Relaxed structures: R-3 MgTiO3(0001) on P63/mmc Li3As(0001)

3 cells of MgTiO3(0001) on 4 of Li3As(0001), with [01-10] along [11-20]; the film is strained by −0.5% and −0.5% in the plane and +0.5% along its normal. The learned potential PET-MAD placed the film on the substrate, for up to three pairs of terminations. DFT then relaxed up to 6 Å on each side of the interface, with the rest of the substrate held and the rest of the film rigid, and the same atoms of each slab alone.

The interface (24 As, 72 Li, 24 Mg, 72 O and 24 Ti atoms), relaxed in r2SCAN+rVV10:
216
Lattice="8.6899 0 0 -4.345 7.5257 0 0 0 53.76" pbc="T T F"
Li 2.174 1.254 6.852
Li 6.519 1.254 6.852
Li 0.002 5.017 6.852
Li 4.346 5.017 6.852
As 0 2.508 7.998
As 4.345 2.508 7.998
As -2.172 6.271 7.998
As 2.173 6.271 7.998
Li 2.172 3.762 8.114
Li 6.517 3.762 8.114
Li -0.001 7.524 8.114
Li 4.344 7.524 8.114
Li 2.169 1.252 9.342
Li 6.514 1.252 9.342
Li -0.003 5.015 9.342
Li 4.342 5.015 9.342
Li -0.004 2.509 10.604
Li 4.341 2.509 10.604
Li -2.176 6.272 10.604
Li 2.169 6.272 10.604
Li 0 0 11.883
Li 4.345 0 11.883
As 2.173 1.254 11.883
As 6.517 1.254 11.883
Li -2.173 3.763 11.883
Li 2.173 3.763 11.883
As 0 5.017 11.883
As 4.345 5.017 11.883
Li 0 2.509 13.167
Li 4.345 2.509 13.167
Li -2.172 6.271 13.167
Li 2.172 6.271 13.167
Li 2.173 1.254 14.472
Li 6.517 1.254 14.472
Li 0 5.017 14.472
Li 4.345 5.017 14.472
Li 0 0 15.757
Li 4.345 0 15.757
As 0 2.509 15.757
As 4.345 2.509 15.757
Li -2.173 3.763 15.757
Li 2.173 3.763 15.757
As -2.172 6.271 15.757
As 2.172 6.271 15.757
Li 2.173 1.254 17.041
Li 6.517 1.254 17.041
Li 0 5.017 17.041
Li 4.345 5.017 17.041
Li 0 2.509 18.346
Li 4.345 2.509 18.346
Li -2.172 6.271 18.346
Li 2.172 6.271 18.346
Li 0 0 19.631
Li 4.345 0 19.631
As 2.173 1.254 19.631
As 6.517 1.254 19.631
Li -2.173 3.763 19.631
Li 2.173 3.763 19.631
As 0 5.017 19.631
As 4.345 5.017 19.631
Li 0 2.509 20.915
Li 4.345 2.509 20.915
Li -2.172 6.271 20.915
Li 2.172 6.271 20.915
Li 2.173 1.254 22.22
Li 6.517 1.254 22.22
Li 0 5.017 22.22
Li 4.345 5.017 22.22
Li 0 0 23.505
Li 4.345 0 23.505
As 0 2.509 23.505
As 4.345 2.509 23.505
Li -2.173 3.763 23.505
Li 2.173 3.763 23.505
As -2.172 6.271 23.505
As 2.172 6.271 23.505
Li 2.189 1.209 24.734
Li 6.467 1.263 24.733
Li 0.03 5.059 24.732
Li 4.343 5.017 24.8
Li -0.003 2.504 26.022
Li 4.352 2.459 26.262
Li -2.128 6.312 26.263
Li 2.118 6.299 26.264
Li -2.193 3.82 26.885
Li 2.225 3.762 26.883
Li 4.316 7.472 26.914
As 2.068 1.228 27.273
As 6.534 1.366 27.269
As 0.076 4.964 27.266
As 4.34 5.007 27.365
Li 4.346 0.012 27.62
Li -0.002 2.537 28.551
Li 2.962 2.589 29.228
Li -1.517 5.104 29.226
Li 2.883 7.508 29.251
Mg 5.803 2.502 29.624
Mg 1.388 5.076 29.627
Mg 1.492 0.096 29.651
O -0.155 0.935 30.407
O 1.478 3.234 30.4
O -1.334 3.5 30.401
O 5.851 0.726 30.527
O 3.013 1.022 30.527
O 4.222 3.372 30.499
O -2.821 5.809 30.496
O -0.174 5.938 30.517
O 2.933 6.018 30.496
Ti 4.338 5.066 31.239
Ti 4.347 0.048 31.349
Ti -0.003 2.563 31.318
Ti 7.227 0.039 31.891
Ti 2.915 2.551 31.889
Ti -1.458 5.088 31.884
O 7.405 1.713 32.701
O 1.372 1.871 32.699
O -0.094 4.095 32.694
O 3.051 4.231 32.681
O 5.713 4.369 32.682
O 4.263 6.605 32.683
O -1.287 6.718 32.746
O 1.382 6.892 32.748
O 4.243 1.591 32.751
Mg 1.442 0.053 33.617
Mg 5.795 2.563 33.617
Mg 1.446 5.062 33.616
Mg 4.343 0.051 34.232
Mg -0.002 2.559 34.208
Mg 4.343 5.068 34.178
O 0.074 0.73 35.108
O 2.72 0.9 35.108
O 5.888 1.032 35.109
O 4.419 3.238 35.108
O -1.625 3.408 35.108
O 1.543 3.541 35.109
O 0.074 5.747 35.108
O 2.72 5.917 35.108
O -2.802 6.05 35.109
Ti 7.239 0.051 35.928
Ti 2.894 2.559 35.928
Ti -1.451 5.068 35.928
Ti 1.446 0.051 36.53
Ti 5.791 2.56 36.53
Ti 1.446 5.068 36.53
O 1.621 1.712 37.35
O 4.265 1.88 37.35
O 5.966 4.221 37.35
O -0.08 4.389 37.35
O 1.621 6.73 37.35
O 4.265 6.897 37.35
O 7.141 1.578 37.351
O 2.796 4.087 37.351
O -1.549 6.595 37.351
Mg 4.342 0.051 38.245
Mg -0.003 2.56 38.245
Mg 4.342 5.068 38.245
Mg 7.239 0.051 38.84
Mg 2.894 2.559 38.84
Mg -1.45 5.068 38.84
O 2.971 0.73 39.734
O 5.617 0.9 39.734
O 0.095 1.032 39.735
O -1.374 3.238 39.734
O 1.272 3.408 39.734
O 4.44 3.541 39.735
O 2.971 5.747 39.734
O -3.073 5.917 39.734
O 0.095 6.05 39.735
Ti 1.446 0.051 40.555
Ti 5.791 2.559 40.555
Ti 1.446 5.068 40.555
Ti 4.343 0.051 41.157
Ti -0.002 2.56 41.157
Ti 4.343 5.068 41.157
O 1.347 1.578 41.977
O 4.517 1.712 41.976
O 7.162 1.88 41.976
O 5.692 4.087 41.977
O 0.172 4.221 41.976
O 2.817 4.389 41.976
O 1.347 6.595 41.977
O 4.518 6.73 41.976
O -1.528 6.897 41.976
Mg 7.239 0.052 42.901
Mg 2.893 2.56 42.901
Mg -1.451 5.069 42.901
Mg 1.446 0.051 43.443
Mg 5.791 2.56 43.443
Mg 1.446 5.068 43.443
O 5.853 0.767 44.395
O -0.137 0.894 44.394
O 2.967 1.002 44.395
O 1.508 3.276 44.395
O 4.208 3.403 44.394
O -1.377 3.511 44.395
O -2.837 5.784 44.395
O -0.137 5.911 44.394
O 2.967 6.019 44.395
Ti 4.342 0.049 45.265
Ti -0.003 2.558 45.265
Ti 4.342 5.066 45.265
Ti 7.24 0.05 45.769
Ti 2.895 2.558 45.769
Ti -1.45 5.067 45.769
O 4.211 1.589 46.604
O 7.423 1.675 46.603
O 1.396 1.903 46.603
O -0.134 4.098 46.604
O 3.078 4.184 46.603
O 5.741 4.411 46.603
O 4.211 6.606 46.604
O -1.267 6.692 46.603
O 1.396 6.92 46.603
Mg 1.447 0.049 46.962
Mg 5.792 2.558 46.962
Mg 1.447 5.066 46.962

The strained slab of R-3 MgTiO3(0001) alone (24 Mg, 72 O and 24 Ti atoms), relaxed in r2SCAN+rVV10:
120
Lattice="8.6899 0 0 -4.345 7.5257 0 0 0 30.24" pbc="T T F"
Mg 5.789 2.564 6.75
Mg 1.444 0.056 6.752
Mg 1.444 5.073 6.751
O 5.838 0.71 7.055
O -0.186 0.941 7.056
O 3.026 1.025 7.056
O 1.492 3.218 7.056
O 4.159 3.449 7.055
O -1.32 3.534 7.055
O -2.852 5.727 7.056
O -0.186 5.958 7.056
O 3.026 6.042 7.056
Ti 4.342 0.056 7.895
Ti -0.005 2.565 7.895
Ti 4.34 5.072 7.895
Ti 7.238 0.056 8.386
Ti 2.892 2.563 8.386
Ti -1.453 5.074 8.386
O 4.269 1.614 9.265
O 7.372 1.723 9.265
O 1.381 1.848 9.265
O -0.076 4.123 9.265
O 3.027 4.231 9.265
O 5.726 4.356 9.265
O 4.269 6.631 9.265
O -1.318 6.74 9.265
O 1.381 6.865 9.265
Mg 1.444 0.056 10.22
Mg 5.789 2.565 10.22
Mg 1.444 5.073 10.219
Mg 4.341 0.056 10.769
Mg -0.004 2.565 10.769
Mg 4.341 5.073 10.769
O 0.072 0.735 11.687
O 2.718 0.905 11.687
O 5.886 1.038 11.688
O 4.417 3.244 11.687
O -1.627 3.414 11.687
O 1.541 3.546 11.688
O 0.072 5.752 11.687
O 2.718 5.922 11.687
O -2.804 6.055 11.688
Ti 7.237 0.056 12.508
Ti 2.892 2.565 12.508
Ti -1.453 5.073 12.508
Ti 1.444 0.057 13.11
Ti 5.789 2.565 13.11
Ti 1.444 5.074 13.11
O 7.139 1.584 13.93
O 1.619 1.718 13.929
O 4.263 1.886 13.929
O 2.794 4.092 13.93
O 5.964 4.226 13.929
O -0.082 4.394 13.929
O -1.551 6.601 13.93
O 1.619 6.735 13.929
O 4.263 6.903 13.929
Mg 4.34 0.057 14.825
Mg -0.004 2.565 14.825
Mg 4.34 5.074 14.825
Mg 7.237 0.056 15.419
Mg 2.892 2.565 15.419
Mg -1.452 5.073 15.419
O 2.969 0.735 16.314
O 5.615 0.905 16.313
O 0.093 1.038 16.314
O -1.376 3.244 16.314
O 1.27 3.414 16.313
O 4.438 3.546 16.314
O 2.969 5.752 16.314
O -3.075 5.922 16.313
O 0.093 6.055 16.314
Ti 1.444 0.056 17.134
Ti 5.789 2.565 17.134
Ti 1.444 5.073 17.134
Ti 4.341 0.057 17.736
Ti -0.004 2.565 17.736
Ti 4.341 5.074 17.736
O 1.345 1.584 18.556
O 4.516 1.718 18.555
O 7.16 1.886 18.555
O 5.69 4.092 18.556
O 0.171 4.226 18.555
O 2.815 4.394 18.555
O 1.345 6.601 18.556
O 4.516 6.735 18.555
O -1.53 6.903 18.555
Mg 7.237 0.057 19.481
Mg 2.892 2.566 19.481
Mg -1.453 5.074 19.481
Mg 1.444 0.057 20.022
Mg 5.789 2.565 20.022
Mg 1.444 5.074 20.022
O 5.851 0.772 20.974
O -0.139 0.899 20.973
O 2.966 1.007 20.975
O 1.506 3.281 20.974
O 4.206 3.408 20.973
O -1.379 3.516 20.975
O -2.839 5.79 20.974
O -0.139 5.917 20.973
O 2.966 6.024 20.975
Ti 4.34 0.055 21.844
Ti -0.004 2.563 21.844
Ti 4.341 5.072 21.844
Ti 7.238 0.055 22.349
Ti 2.893 2.564 22.349
Ti -1.452 5.072 22.349
O 4.209 1.595 23.183
O 7.421 1.681 23.182
O 1.394 1.908 23.182
O -0.136 4.103 23.183
O 3.076 4.189 23.182
O 5.739 4.417 23.182
O 4.209 6.612 23.183
O -1.269 6.698 23.182
O 1.394 6.925 23.182
Mg 1.445 0.055 23.541
Mg 5.79 2.563 23.541
Mg 1.445 5.072 23.541
